Relaxed point defects in AlSi29C29N (Cm)

Each is one defect in a periodic cell, named by the atoms that it adds and removes. Nearby atoms may have rearranged, and its site needn't be the most stable one. Unless it was free, the lattice is the bulk crystal's, which may come from another functional.

One C vacancy (Al3C86N3Si87, charge -3, atomic moments summing to 0.4 μB), loosely relaxed in r2SCAN:
179
Lattice="0 9.2288 0 13.3233 4.6144 0.0046 -0.0052 0 -15.14" pbc="T T T"
Si 8.185 4.635 -15.123
C 10.664 9.227 -13.266
C 2.653 1.537 -13.246
C 5.321 3.075 -13.237
C 2.655 4.614 -13.244
C 7.96 4.615 -13.18
C 13.294 4.613 -13.192
C 10.657 6.147 -13.23
C 5.32 6.156 -13.237
C 2.653 7.692 -13.246
C 7.991 7.687 -13.242
C 13.297 7.687 -13.19
C 5.326 9.23 -13.24
C 7.992 10.772 -13.241
C 13.297 10.766 -13.188
C 10.66 12.304 -13.226
Si 4.428 1.539 -12.628
Si 1.748 3.075 -12.633
Si 7.1 3.086 -12.614
Si 4.431 4.615 -12.625
Si 9.762 4.613 -12.617
Si 7.1 6.145 -12.614
Si 12.413 6.148 -12.609
Si 1.748 6.153 -12.632
Si 4.427 7.691 -12.628
Si 9.783 7.674 -12.644
Si 1.741 9.229 -12.635
Si 7.112 9.23 -12.63
Si 12.432 9.227 -12.608
Si 9.784 10.778 -12.642
Si 12.416 12.306 -12.606
C 4.434 1.537 -10.72
C 1.773 3.076 -10.715
C 7.097 3.069 -10.706
C 4.437 4.614 -10.717
C 9.765 4.613 -10.697
C 1.774 6.152 -10.714
C 7.097 6.16 -10.706
C 12.427 6.151 -10.69
C 4.434 7.692 -10.719
C 9.766 7.693 -10.72
C 1.773 9.229 -10.715
C 7.1 9.229 -10.722
C 12.422 9.228 -10.697
C 9.766 10.761 -10.719
C 12.427 12.304 -10.689
Si 2.656 1.537 -10.097
Si 5.325 3.074 -10.095
Si 2.658 4.614 -10.096
Si 7.99 4.614 -10.097
Si 13.314 4.614 -10.089
Si 5.325 6.155 -10.096
Si 10.653 6.152 -10.091
Si 2.656 7.692 -10.097
Si 7.992 7.693 -10.099
Si 13.313 7.688 -10.091
Si 5.325 9.229 -10.101
Si 10.65 9.228 -10.091
Si 7.992 10.764 -10.098
Si 13.313 10.767 -10.09
Si 10.653 12.304 -10.09
C -0.002 0 -8.189
C 2.66 1.539 -8.192
C -0.002 3.078 -8.189
C 5.323 3.076 -8.195
C 2.661 4.615 -8.191
C 7.987 4.615 -8.195
C -0.002 6.151 -8.189
C 5.323 6.154 -8.195
C 10.653 6.155 -8.186
C 2.66 7.692 -8.192
C 7.99 7.693 -8.197
C 5.326 9.23 -8.198
C 10.654 9.229 -8.188
C 7.99 10.766 -8.197
C 10.653 12.302 -8.186
Si 4.438 1.539 -7.567
Si 1.77 3.077 -7.564
Si 7.103 3.076 -7.568
Si 4.439 4.615 -7.567
Si 9.765 4.614 -7.565
Si 1.77 6.153 -7.564
Si 7.103 6.154 -7.569
Si 12.432 6.153 -7.562
Si 4.438 7.692 -7.568
Si 9.765 7.692 -7.563
Si 1.77 9.23 -7.563
Si 7.104 9.229 -7.567
Si 12.431 9.229 -7.56
Si 9.765 10.766 -7.563
Si 12.433 12.305 -7.561
C 4.443 1.539 -5.672
C 1.774 3.077 -5.667
C 7.106 3.076 -5.677
C 4.445 4.615 -5.673
C 9.77 4.615 -5.68
C 1.774 6.152 -5.667
C 7.106 6.155 -5.678
C 12.438 6.153 -5.666
C 4.443 7.692 -5.673
C 9.766 7.693 -5.674
C 1.775 9.229 -5.667
C 7.104 9.23 -5.673
C 12.432 9.229 -5.659
C 9.766 10.766 -5.674
C 12.439 12.305 -5.666
Si 2.667 1.539 -5.039
Si 5.336 3.078 -5.035
Si 2.669 4.615 -5.039
Si 8 4.616 -5.03
Si 13.319 4.615 -5.024
Si 5.336 6.153 -5.036
Si 10.655 6.151 -5.035
Si 2.667 7.691 -5.039
Si 7.993 7.69 -5.037
Si 13.318 7.691 -5.024
Si 5.332 9.23 -5.036
Si 10.65 9.229 -5.033
Si 7.994 10.771 -5.037
Si 13.318 10.767 -5.024
Si 10.655 12.308 -5.034
C 2.67 1.539 -3.158
C 2.674 4.615 -3.159
C 7.993 4.618 -3.163
C 10.664 6.165 -3.176
C 2.669 7.692 -3.159
C 7.994 7.69 -3.152
C 7.995 10.773 -3.151
C 10.665 12.297 -3.172
C -0.001 3.081 -3.121
C 5.336 3.077 -3.145
C 13.319 4.615 -3.123
C 0 6.148 -3.121
C 5.334 6.156 -3.147
C 5.335 9.231 -3.145
C 10.648 9.23 -3.142
Si 4.448 1.542 -2.509
Si 1.796 3.079 -2.505
Si 7.124 3.094 -2.5
Si 4.451 4.616 -2.51
Si 7.12 6.141 -2.501
Si 1.797 6.151 -2.505
Si 12.404 6.155 -2.508
Si 4.447 7.691 -2.509
Si 9.773 7.671 -2.504
Si 1.788 9.23 -2.504
Si 7.12 9.232 -2.51
Si 12.407 9.229 -2.52
Si 9.774 10.789 -2.504
Si 12.406 12.302 -2.51
Si 9.781 4.619 -2.378
C 1.834 3.08 -0.651
C 1.837 6.147 -0.652
N 12.37 6.167 -0.734
N 12.333 9.226 -0.705
N 12.379 12.28 -0.733
C 7.13 3.093 -0.617
C 4.468 4.615 -0.619
C 7.116 6.153 -0.619
C 9.796 7.645 -0.629
C 4.464 7.692 -0.619
C 1.825 9.229 -0.649
C 7.133 9.234 -0.618
C 4.467 10.771 -0.619
C 9.801 10.812 -0.627
Si 2.669 1.536 -0.017
Si 5.368 3.087 -0.001
Si 2.677 4.613 -0.014
Al 13.244 4.616 -0.041
Si 10.519 5.794 -0.048
Si 5.362 6.148 0
Si 2.668 7.694 -0.017
Si 8.024 7.67 -0.009
Al 13.274 7.668 -0.031
Si 5.353 9.231 -0.004
Si 10.636 9.225 -0.028
Si 8.027 10.796 -0.008
Al 13.281 10.779 -0.029
Si 10.564 12.631 -0.04

One C vacancy (Al3C86N3Si87, charge +1, atomic moments summing to 0.5 μB), loosely relaxed in r2SCAN:
179
Lattice="0 9.2288 0 13.3233 4.6144 0.0046 -0.0052 0 -15.14" pbc="T T T"
Al 13.249 13.774 -15.095
C 10.728 6.113 -13.269
C 10.675 9.216 -13.271
C 10.632 12.283 -13.286
C 2.691 1.591 -13.244
C 0.013 3.096 -13.208
C 5.341 3.093 -13.242
C 2.672 4.649 -13.246
C 8 4.621 -13.247
C 5.322 6.171 -13.242
C 2.616 7.735 -13.24
C 8.013 7.682 -13.246
C 5.332 9.238 -13.239
C 13.315 10.743 -13.213
C 7.991 10.762 -13.247
Si 12.399 12.248 -12.673
Si 4.462 1.557 -12.61
Si 1.79 3.119 -12.615
Si 7.111 3.08 -12.615
Si 4.442 4.63 -12.615
Si 9.776 4.603 -12.626
Si 1.761 6.169 -12.615
Si 7.102 6.158 -12.614
Si 12.504 6.21 -12.559
Si 4.429 7.713 -12.61
Si 9.795 7.679 -12.622
Si 7.109 9.224 -12.613
Si 12.434 9.226 -12.591
Si 1.826 9.324 -12.568
Si 9.762 10.744 -12.625
C 12.444 12.336 -10.754
C 4.447 1.547 -10.715
C 1.786 3.091 -10.712
C 7.111 3.078 -10.721
C 4.445 4.622 -10.717
C 9.775 4.616 -10.732
C 1.783 6.163 -10.714
C 7.109 6.155 -10.721
C 12.445 6.154 -10.693
C 4.442 7.7 -10.717
C 9.783 7.688 -10.728
C 1.783 9.248 -10.697
C 7.111 9.229 -10.72
C 12.432 9.233 -10.7
C 9.779 10.764 -10.73
Si 0.006 0.007 -10.08
Si 2.675 1.562 -10.075
Si 0.015 3.092 -10.079
Si 5.334 3.085 -10.09
Si 2.671 4.626 -10.083
Si 7.994 4.616 -10.096
Si 10.658 6.15 -10.089
Si 0.006 6.162 -10.105
Si 5.331 6.159 -10.092
Si 2.67 7.694 -10.085
Si 7.997 7.691 -10.097
Si 5.332 9.235 -10.089
Si 10.664 9.229 -10.084
Si 7.997 10.769 -10.095
Si 10.662 12.311 -10.105
C 2.664 1.546 -8.181
C 0.001 3.079 -8.184
C 5.329 3.082 -8.195
C 2.662 4.622 -8.185
C 7.995 4.616 -8.2
C 5.328 6.159 -8.196
C 10.66 6.152 -8.193
C 2.662 7.698 -8.189
C 7.996 7.691 -8.2
C -0.001 9.228 -8.189
C 5.329 9.233 -8.194
C 10.657 9.227 -8.188
C 7.994 10.769 -8.199
C 13.319 10.776 -8.194
C 10.663 12.305 -8.201
Si 4.443 1.543 -7.563
Si 1.776 3.083 -7.555
Si 7.104 3.078 -7.572
Si 4.442 4.62 -7.567
Si 9.768 4.614 -7.572
Si 1.773 6.16 -7.562
Si 7.104 6.154 -7.573
Si 12.436 6.154 -7.56
Si 4.441 7.695 -7.566
Si 9.767 7.689 -7.568
Si 1.775 9.233 -7.559
Si 7.105 9.229 -7.572
Si 12.435 9.233 -7.562
Si 9.767 10.767 -7.573
Si 12.435 12.306 -7.558
C 4.438 1.538 -5.668
C 1.77 3.076 -5.654
C 7.101 3.075 -5.676
C 4.439 4.616 -5.673
C 9.766 4.611 -5.672
C 12.433 6.149 -5.655
C 1.768 6.156 -5.661
C 7.101 6.152 -5.676
C 4.436 7.692 -5.671
C 9.767 7.685 -5.669
C 1.767 9.231 -5.66
C 7.102 9.227 -5.675
C 12.433 9.226 -5.654
C 9.765 10.764 -5.673
C 12.43 12.302 -5.652
Si 7.984 4.613 -5.052
Si 7.986 7.688 -5.051
Si 10.65 9.225 -5.053
Si 7.984 10.765 -5.053
Si 10.648 12.301 -5.05
Si 2.663 1.535 -5.035
Si 5.324 3.078 -5.045
Si 2.665 4.617 -5.043
Si 10.654 6.148 -5.049
Si 5.324 6.155 -5.045
Si 2.662 7.696 -5.039
Si 13.319 7.686 -5.025
Si 5.325 9.229 -5.044
Si 13.319 10.764 -5.027
Si 13.319 13.84 -5.028
C 2.664 4.616 -3.159
C 7.981 4.612 -3.154
C 7.985 7.686 -3.152
C 10.643 9.221 -3.15
C 7.981 10.762 -3.155
C 2.658 1.532 -3.143
C 5.323 3.075 -3.149
C 10.648 6.144 -3.141
C 5.322 6.155 -3.148
C 2.656 7.698 -3.146
C 13.309 7.68 -3.092
C 5.325 9.228 -3.148
C 13.309 10.759 -3.099
C 10.638 12.297 -3.148
C 13.304 13.832 -3.099
Si 1.8 3.079 -2.508
Si 7.095 3.072 -2.526
Si 4.44 4.615 -2.519
Si 9.747 4.608 -2.537
Si 12.407 6.135 -2.517
Si 1.798 6.153 -2.51
Si 7.094 6.151 -2.525
Si 4.436 7.693 -2.515
Si 9.752 7.682 -2.535
Si 1.775 9.229 -2.49
Si 7.096 9.224 -2.525
Si 12.4 9.219 -2.529
Si 4.44 10.765 -2.516
Si 9.746 10.756 -2.54
Si 12.396 12.294 -2.531
C 1.84 3.083 -0.652
N 12.335 6.117 -0.664
C 1.836 6.156 -0.653
N 12.321 9.208 -0.703
N 12.302 12.273 -0.702
C 7.117 3.071 -0.629
C 4.466 4.617 -0.624
C 9.774 4.605 -0.639
C 7.116 6.15 -0.628
C 4.455 7.696 -0.618
C 9.783 7.676 -0.634
C 1.793 9.235 -0.596
C 7.116 9.221 -0.627
C 9.768 10.746 -0.643
C 4.461 10.765 -0.621
Si 2.678 1.554 -0.005
Si 5.338 3.079 0
Si 2.681 4.622 -0.012
Si 7.987 4.611 -0.001
Si 10.646 6.136 -0.019
Si 5.334 6.156 0
Si 2.667 7.695 -0.005
Si 7.995 7.684 0
Al 13.317 7.681 -0.032
Si 5.337 9.229 0.002
Si 10.643 9.215 -0.02
Al 13.308 10.741 -0.043
Si 7.986 10.758 0
Si 10.617 12.283 -0.033

One C vacancy (Al3C86N3Si87, charge -1, atomic moments summing to 0.4 μB), loosely relaxed in r2SCAN:
179
Lattice="0 9.2288 0 13.3233 4.6144 0.0046 -0.0052 0 -15.14" pbc="T T T"
Si 5.374 3.117 -15.13
Si 8.036 4.796 -15.065
Si 5.305 6.183 -15.132
Si 5.343 9.255 -15.137
Si 8.027 10.827 -15.128
C 10.628 6.083 -13.279
C 10.661 9.2 -13.271
C 2.655 1.534 -13.247
C 5.325 3.081 -13.234
C 2.651 4.606 -13.244
C 7.956 4.621 -13.172
C 5.311 6.16 -13.233
C 2.651 7.688 -13.245
C 7.98 7.692 -13.246
C 13.284 7.664 -13.197
C 5.325 9.235 -13.238
C 13.299 10.746 -13.184
C 7.995 10.778 -13.234
C 10.672 12.278 -13.227
C 13.299 13.822 -13.196
Si 9.767 7.648 -12.658
Si 4.426 1.543 -12.622
Si 1.744 3.065 -12.631
Si 7.09 3.081 -12.599
Si 4.424 4.616 -12.616
Si 9.753 4.587 -12.594
Si 1.755 6.144 -12.623
Si 12.409 6.12 -12.624
Si 7.083 6.161 -12.597
Si 4.422 7.697 -12.618
Si 1.75 9.225 -12.629
Si 7.103 9.234 -12.62
Si 12.434 9.206 -12.602
Si 9.779 10.745 -12.628
Si 12.442 12.289 -12.588
C 4.434 1.538 -10.718
C 1.768 3.071 -10.717
C 7.097 3.068 -10.702
C 4.435 4.613 -10.714
C 9.763 4.596 -10.697
C 1.773 6.148 -10.712
C 12.415 6.139 -10.706
C 7.094 6.157 -10.702
C 4.432 7.693 -10.715
C 9.767 7.674 -10.736
C 1.77 9.226 -10.716
C 7.101 9.228 -10.718
C 12.421 9.217 -10.698
C 9.768 10.752 -10.719
C 12.426 12.293 -10.687
Si 2.655 1.535 -10.096
Si 5.321 3.074 -10.09
Si 2.655 4.609 -10.094
Si 7.985 4.611 -10.089
Si 10.652 6.141 -10.09
Si 5.318 6.155 -10.09
Si 2.654 7.69 -10.093
Si 7.991 7.69 -10.098
Si 13.311 7.678 -10.094
Si 5.323 9.23 -10.096
Si 10.653 9.214 -10.094
Si 7.991 10.763 -10.092
Si 13.316 10.756 -10.085
Si 10.656 12.29 -10.082
Si 13.314 13.837 -10.09
C 2.661 1.538 -8.191
C 5.325 3.078 -8.191
C 2.661 4.613 -8.19
C 7.988 4.616 -8.191
C -0.004 6.146 -8.186
C 5.323 6.155 -8.192
C 10.653 6.152 -8.186
C 2.66 7.691 -8.19
C 7.991 7.694 -8.196
C 13.319 7.687 -8.188
C -0.004 9.226 -8.19
C 5.326 9.232 -8.195
C 10.653 9.225 -8.19
C 7.992 10.768 -8.191
C 10.655 12.299 -8.182
Si 4.438 1.541 -7.567
Si 1.77 3.075 -7.567
Si 7.102 3.079 -7.567
Si 4.437 4.616 -7.566
Si 9.765 4.612 -7.57
Si 1.773 6.151 -7.566
Si 7.101 6.156 -7.57
Si 12.435 6.15 -7.566
Si 4.437 7.694 -7.569
Si 9.764 7.692 -7.569
Si 1.772 9.229 -7.567
Si 7.102 9.232 -7.569
Si 12.432 9.223 -7.562
Si 9.767 10.764 -7.564
Si 12.435 12.301 -7.562
C 4.446 1.546 -5.671
C 1.774 3.078 -5.666
C 7.111 3.086 -5.668
C 4.445 4.619 -5.671
C 9.773 4.619 -5.674
C 1.777 6.153 -5.666
C 7.106 6.161 -5.672
C 12.442 6.151 -5.665
C 4.444 7.698 -5.674
C 9.766 7.698 -5.674
C 1.777 9.232 -5.668
C 7.107 9.239 -5.671
C 12.435 9.225 -5.656
C 9.771 10.771 -5.666
C 12.442 12.303 -5.658
Si 10.661 6.162 -5.066
Si 2.67 1.542 -5.043
Si 0.001 3.073 -5.031
Si 5.336 3.085 -5.036
Si 2.67 4.615 -5.042
Si 7.999 4.628 -5.043
Si 0.004 6.147 -5.034
Si 5.328 6.16 -5.042
Si 2.668 7.694 -5.044
Si 7.99 7.701 -5.044
Si 0.004 9.228 -5.034
Si 5.331 9.237 -5.04
Si 10.655 9.233 -5.041
Si 7.995 10.778 -5.039
Si 10.663 12.312 -5.049
C 2.679 1.546 -3.16
C 2.676 4.614 -3.16
C 5.328 6.165 -3.151
C 10.672 6.189 -3.187
C 2.672 7.695 -3.162
C 7.988 7.709 -3.155
C 5.35 3.094 -3.14
C 8.005 4.645 -3.138
C 0.005 6.139 -3.118
C 13.321 7.687 -3.108
C 0.004 9.226 -3.123
C 5.337 9.243 -3.146
C 10.651 9.24 -3.142
C 8.002 10.791 -3.144
C 10.676 12.313 -3.146
Si 9.804 4.656 -2.555
Si 4.456 1.556 -2.512
Si 1.8 3.078 -2.506
Si 7.131 3.11 -2.5
Si 4.449 4.625 -2.51
Si 12.411 6.143 -2.51
Si 1.811 6.151 -2.508
Si 7.096 6.179 -2.507
Si 4.444 7.706 -2.512
Si 9.757 7.695 -2.522
Si 1.807 9.236 -2.51
Si 12.412 9.22 -2.521
Si 7.113 9.253 -2.515
Si 9.773 10.789 -2.516
Si 12.443 12.294 -2.52
C 1.816 3.073 -0.651
C 1.857 6.146 -0.656
N 12.288 6.09 -0.731
C 1.844 9.242 -0.657
N 12.33 9.202 -0.703
N 12.439 12.243 -0.716
C 4.489 1.573 -0.62
C 7.196 3.165 -0.607
C 4.466 4.627 -0.618
C 7.046 6.229 -0.624
C 9.762 7.635 -0.649
C 4.452 7.724 -0.621
C 7.134 9.286 -0.621
C 9.818 10.824 -0.623
Si 10.376 5.762 -0.076
Si 2.682 1.549 -0.013
Si 2.674 4.605 -0.01
Al 13.298 4.613 -0.036
Al 0.011 6.107 -0.019
Al 13.248 7.622 -0.033
Si 2.67 7.702 -0.012
Si 7.989 7.72 -0.007
Si 10.648 9.193 -0.021
Si 10.773 12.41 0.004

One Si vacancy (Al3C87N3Si86, charge -4), relaxed in r2SCAN:
179
Lattice="0 9.2288 0 13.3233 4.6144 0.0046 -0.0052 0 -15.14" pbc="T T T"
C 10.667 6.154 -13.261
C 10.667 12.303 -13.261
C 2.659 1.536 -13.242
C 5.322 3.079 -13.236
C 2.651 4.614 -13.243
C 7.995 4.615 -13.242
C 13.299 4.614 -13.185
C 5.322 6.15 -13.237
C 2.659 7.692 -13.242
C 7.995 7.689 -13.244
C 13.302 7.691 -13.184
C 5.332 9.229 -13.238
C 7.995 10.769 -13.243
C 13.302 10.766 -13.184
C 10.667 9.229 -13.056
Si 9.802 7.732 -12.653
Si 9.802 10.726 -12.653
Si 4.432 1.536 -12.627
Si 1.741 3.076 -12.632
Si 7.114 3.069 -12.632
Si 4.424 4.614 -12.626
Si 9.79 4.614 -12.643
Si 1.741 6.153 -12.633
Si 7.114 6.16 -12.632
Si 12.429 6.163 -12.609
Si 4.432 7.692 -12.627
Si 1.75 9.228 -12.632
Si 7.125 9.229 -12.634
Si 12.391 9.229 -12.61
Si 12.429 12.294 -12.61
C 1.78 3.072 -10.711
C 7.098 3.078 -10.72
C 4.435 4.614 -10.717
C 9.77 4.614 -10.723
C 7.098 6.15 -10.721
C 1.78 6.155 -10.711
C 12.424 6.153 -10.691
C 4.44 7.692 -10.718
C 9.755 7.663 -10.701
C 1.774 9.228 -10.713
C 7.108 9.228 -10.719
C 12.458 9.228 -10.668
C 4.44 10.764 -10.718
C 9.755 10.793 -10.701
C 12.424 12.302 -10.692
Si 2.66 1.537 -10.097
Si 5.328 3.077 -10.102
Si 2.656 4.614 -10.097
Si 7.996 4.614 -10.107
Si 13.31 4.614 -10.093
Si 5.328 6.151 -10.102
Si 10.648 6.153 -10.087
Si 2.66 7.691 -10.098
Si 8 7.685 -10.099
Si 13.318 7.694 -10.084
Si 5.335 9.228 -10.102
Si 10.656 9.228 -10.143
Si 8 10.772 -10.098
Si 13.318 10.762 -10.085
Si 10.648 12.303 -10.088
C -0.001 0 -8.191
C 2.663 1.538 -8.191
C 0 3.071 -8.182
C 5.325 3.077 -8.197
C 2.661 4.615 -8.191
C 7.991 4.614 -8.2
C 10.655 6.148 -8.181
C 0 6.158 -8.182
C 5.325 6.152 -8.197
C 2.662 7.692 -8.191
C 7.986 7.69 -8.193
C 5.325 9.229 -8.198
C 10.653 9.228 -8.2
C 7.986 10.767 -8.193
C 10.655 12.309 -8.182
Si 4.439 1.538 -7.569
Si 1.77 3.076 -7.562
Si 7.105 3.076 -7.568
Si 4.437 4.614 -7.567
Si 9.767 4.614 -7.56
Si 12.433 6.15 -7.559
Si 1.77 6.153 -7.562
Si 7.105 6.151 -7.568
Si 4.439 7.691 -7.569
Si 9.769 7.695 -7.567
Si 1.77 9.229 -7.564
Si 7.103 9.228 -7.57
Si 12.427 9.229 -7.565
Si 9.769 10.762 -7.567
Si 12.432 12.307 -7.56
C 1.775 3.075 -5.669
C 7.103 3.078 -5.672
C 4.44 4.614 -5.672
C 9.765 4.614 -5.668
C 7.103 6.15 -5.673
C 12.433 6.147 -5.666
C 1.775 6.153 -5.669
C 4.441 7.69 -5.674
C 9.769 7.691 -5.673
C 1.771 9.228 -5.665
C 7.101 9.228 -5.681
C 12.434 9.228 -5.664
C 4.442 10.766 -5.674
C 9.769 10.765 -5.672
C 12.433 12.309 -5.666
Si 2.664 1.538 -5.037
Si 5.331 3.076 -5.034
Si 2.661 4.614 -5.035
Si 7.994 4.614 -5.029
Si 13.315 4.614 -5.017
Si 5.331 6.152 -5.034
Si 10.654 6.153 -5.031
Si 2.664 7.689 -5.037
Si 7.993 7.693 -5.036
Si 13.317 7.686 -5.025
Si 5.332 9.228 -5.036
Si 10.656 9.228 -5.011
Si 7.993 10.764 -5.035
Si 13.317 10.771 -5.025
Si 10.654 12.303 -5.032
C 2.669 1.538 -3.158
C 2.66 4.614 -3.156
C 10.656 6.15 -3.158
C 2.669 7.69 -3.158
C 7.986 7.695 -3.163
C 7.986 10.763 -3.163
C 10.655 12.307 -3.159
C 5.328 3.078 -3.145
C 7.994 4.614 -3.14
C 13.315 4.614 -3.104
C 5.329 6.15 -3.145
C 13.319 7.678 -3.14
C 5.329 9.229 -3.148
C 10.66 9.229 -3.147
C 13.319 10.78 -3.141
Si 1.777 3.073 -2.496
Si 7.116 3.068 -2.497
Si 4.434 4.614 -2.506
Si 9.774 4.614 -2.494
Si 1.777 6.155 -2.496
Si 7.116 6.161 -2.497
Si 12.402 6.163 -2.516
Si 4.443 7.691 -2.509
Si 9.766 7.696 -2.455
Si 1.793 9.228 -2.504
Si 7.117 9.229 -2.512
Si 12.426 9.229 -2.472
Si 4.443 10.766 -2.509
Si 9.765 10.761 -2.455
Si 12.401 12.294 -2.516
N 12.593 9.228 -0.805
N 12.332 6.147 -0.705
C 9.696 7.56 -0.688
C 1.833 9.228 -0.651
C 9.695 10.898 -0.688
N 12.331 12.309 -0.706
C 1.84 3.052 -0.645
C 7.086 3.082 -0.612
C 4.437 4.613 -0.616
C 9.808 4.615 -0.608
C 7.086 6.148 -0.612
C 1.84 6.174 -0.645
C 4.466 7.696 -0.619
C 7.117 9.228 -0.627
C 4.466 10.76 -0.619
Si 2.675 1.535 -0.014
Si 5.332 3.081 0
Si 2.645 4.613 -0.019
Si 8.01 4.614 -0.01
Al 13.282 4.613 -0.026
Si 5.332 6.146 -0.001
Si 10.613 6.204 -0.034
Si 2.675 7.691 -0.014
Si 8.057 7.696 -0.019
Al 13.253 7.737 -0.035
Si 5.362 9.228 -0.003
Al 13.253 10.719 -0.035
Si 8.057 10.761 -0.019
Si 10.612 12.253 -0.034

One Si vacancy (Al3C87N3Si86, charge -3, atomic moments summing to 0.5 μB), relaxed in r2SCAN:
179
Lattice="0 9.2288 0 13.3233 4.6144 0.0046 -0.0052 0 -15.14" pbc="T T T"
C 10.668 6.153 -13.256
C 10.668 12.304 -13.257
C 2.66 1.536 -13.242
C 5.323 3.079 -13.237
C 2.652 4.614 -13.244
C 7.995 4.615 -13.24
C 13.299 4.614 -13.184
C 5.324 6.15 -13.237
C 2.66 7.692 -13.242
C 7.993 7.688 -13.237
C 13.301 7.691 -13.185
C 5.332 9.229 -13.237
C 7.993 10.77 -13.238
C 13.301 10.766 -13.186
C 10.658 9.228 -13.087
Si 4.431 1.537 -12.624
Si 1.743 3.076 -12.631
Si 7.109 3.071 -12.624
Si 4.423 4.614 -12.624
Si 9.787 4.614 -12.636
Si 1.743 6.152 -12.631
Si 7.109 6.158 -12.624
Si 12.436 6.162 -12.603
Si 4.431 7.692 -12.624
Si 9.798 7.729 -12.644
Si 1.752 9.228 -12.629
Si 7.119 9.229 -12.623
Si 12.393 9.228 -12.615
Si 9.797 10.727 -12.645
Si 12.435 12.294 -12.604
C 1.778 3.073 -10.711
C 7.098 3.078 -10.718
C 4.434 4.614 -10.718
C 9.77 4.613 -10.722
C 7.098 6.15 -10.718
C 1.778 6.154 -10.712
C 12.424 6.152 -10.69
C 4.439 7.691 -10.718
C 9.757 7.666 -10.702
C 1.774 9.228 -10.713
C 7.107 9.228 -10.715
C 12.45 9.228 -10.675
C 4.439 10.765 -10.718
C 9.757 10.789 -10.704
C 12.424 12.303 -10.691
Si 2.659 1.538 -10.096
Si 5.325 3.077 -10.1
Si 2.655 4.614 -10.097
Si 7.995 4.614 -10.103
Si 13.312 4.614 -10.09
Si 5.325 6.151 -10.1
Si 10.65 6.152 -10.086
Si 2.658 7.69 -10.096
Si 7.999 7.685 -10.096
Si 13.317 7.695 -10.085
Si 5.331 9.228 -10.1
Si 10.656 9.228 -10.132
Si 7.998 10.772 -10.096
Si 13.317 10.761 -10.085
Si 10.65 12.303 -10.086
C -0.001 0 -8.19
C 2.662 1.538 -8.191
C -0.002 3.072 -8.183
C 5.325 3.077 -8.197
C 2.66 4.615 -8.192
C 7.99 4.614 -8.198
C 10.655 6.148 -8.181
C -0.002 6.156 -8.183
C 5.325 6.152 -8.197
C 2.662 7.691 -8.191
C 7.986 7.69 -8.191
C 5.325 9.229 -8.198
C 10.652 9.228 -8.198
C 7.986 10.767 -8.192
C 10.654 12.308 -8.181
Si 4.438 1.538 -7.57
Si 1.77 3.076 -7.564
Si 7.103 3.076 -7.569
Si 4.436 4.614 -7.569
Si 9.766 4.614 -7.562
Si 1.77 6.153 -7.564
Si 7.103 6.151 -7.569
Si 12.433 6.15 -7.56
Si 4.438 7.691 -7.57
Si 9.769 7.694 -7.568
Si 1.77 9.229 -7.564
Si 7.101 9.228 -7.57
Si 12.428 9.229 -7.564
Si 9.768 10.762 -7.569
Si 12.433 12.307 -7.56
C 1.774 3.075 -5.669
C 7.102 3.077 -5.673
C 4.439 4.614 -5.673
C 9.765 4.613 -5.668
C 12.434 6.148 -5.663
C 1.774 6.153 -5.669
C 7.102 6.15 -5.673
C 4.441 7.69 -5.675
C 9.768 7.691 -5.671
C 1.771 9.228 -5.665
C 7.102 9.228 -5.678
C 12.434 9.228 -5.661
C 4.442 10.766 -5.675
C 9.768 10.765 -5.671
C 12.434 12.308 -5.664
Si 2.665 1.538 -5.039
Si 5.328 3.076 -5.038
Si 2.661 4.614 -5.038
Si 7.991 4.614 -5.036
Si 13.317 4.614 -5.02
Si 5.328 6.152 -5.038
Si 10.655 6.152 -5.039
Si 2.665 7.689 -5.039
Si 7.992 7.692 -5.041
Si 13.319 7.686 -5.025
Si 5.33 9.228 -5.04
Si 10.657 9.228 -5.021
Si 7.991 10.765 -5.041
Si 13.319 10.77 -5.025
Si 10.655 12.303 -5.039
C 2.67 1.536 -3.16
C 2.661 4.614 -3.158
C 10.655 6.15 -3.157
C 2.67 7.691 -3.16
C 7.986 7.693 -3.16
C 7.985 10.765 -3.161
C 10.655 12.307 -3.158
C 5.327 3.078 -3.147
C 7.991 4.614 -3.144
C 13.316 4.614 -3.104
C 5.328 6.151 -3.147
C 13.321 7.678 -3.137
C 5.33 9.229 -3.149
C 10.662 9.229 -3.14
C 13.32 10.78 -3.137
Si 1.784 3.072 -2.499
Si 7.108 3.071 -2.506
Si 4.434 4.614 -2.509
Si 9.77 4.614 -2.51
Si 1.784 6.156 -2.499
Si 7.109 6.157 -2.506
Si 12.407 6.161 -2.518
Si 4.443 7.691 -2.511
Si 9.767 7.697 -2.488
Si 1.797 9.228 -2.505
Si 7.112 9.229 -2.515
Si 12.435 9.228 -2.471
Si 4.443 10.766 -2.511
Si 9.765 10.762 -2.488
Si 12.407 12.296 -2.518
N 12.573 9.227 -0.798
N 12.334 6.147 -0.703
C 9.693 7.546 -0.686
C 1.838 9.227 -0.652
C 9.69 10.915 -0.689
N 12.334 12.309 -0.703
C 1.845 3.055 -0.647
C 7.093 3.083 -0.617
C 4.446 4.614 -0.619
C 9.793 4.615 -0.623
C 7.096 6.148 -0.617
C 1.844 6.172 -0.647
C 4.469 7.695 -0.619
C 7.121 9.229 -0.626
C 4.47 10.76 -0.619
Si 2.677 1.536 -0.012
Si 5.332 3.08 0.001
Si 2.652 4.614 -0.018
Si 8.002 4.614 -0.003
Al 13.296 4.613 -0.021
Si 5.333 6.148 0.001
Si 10.644 6.19 -0.013
Si 2.677 7.69 -0.012
Si 8.03 7.697 0.002
Al 13.266 7.741 -0.034
Si 5.356 9.228 0.001
Al 13.265 10.715 -0.035
Si 8.029 10.763 0
Si 10.642 12.268 -0.014
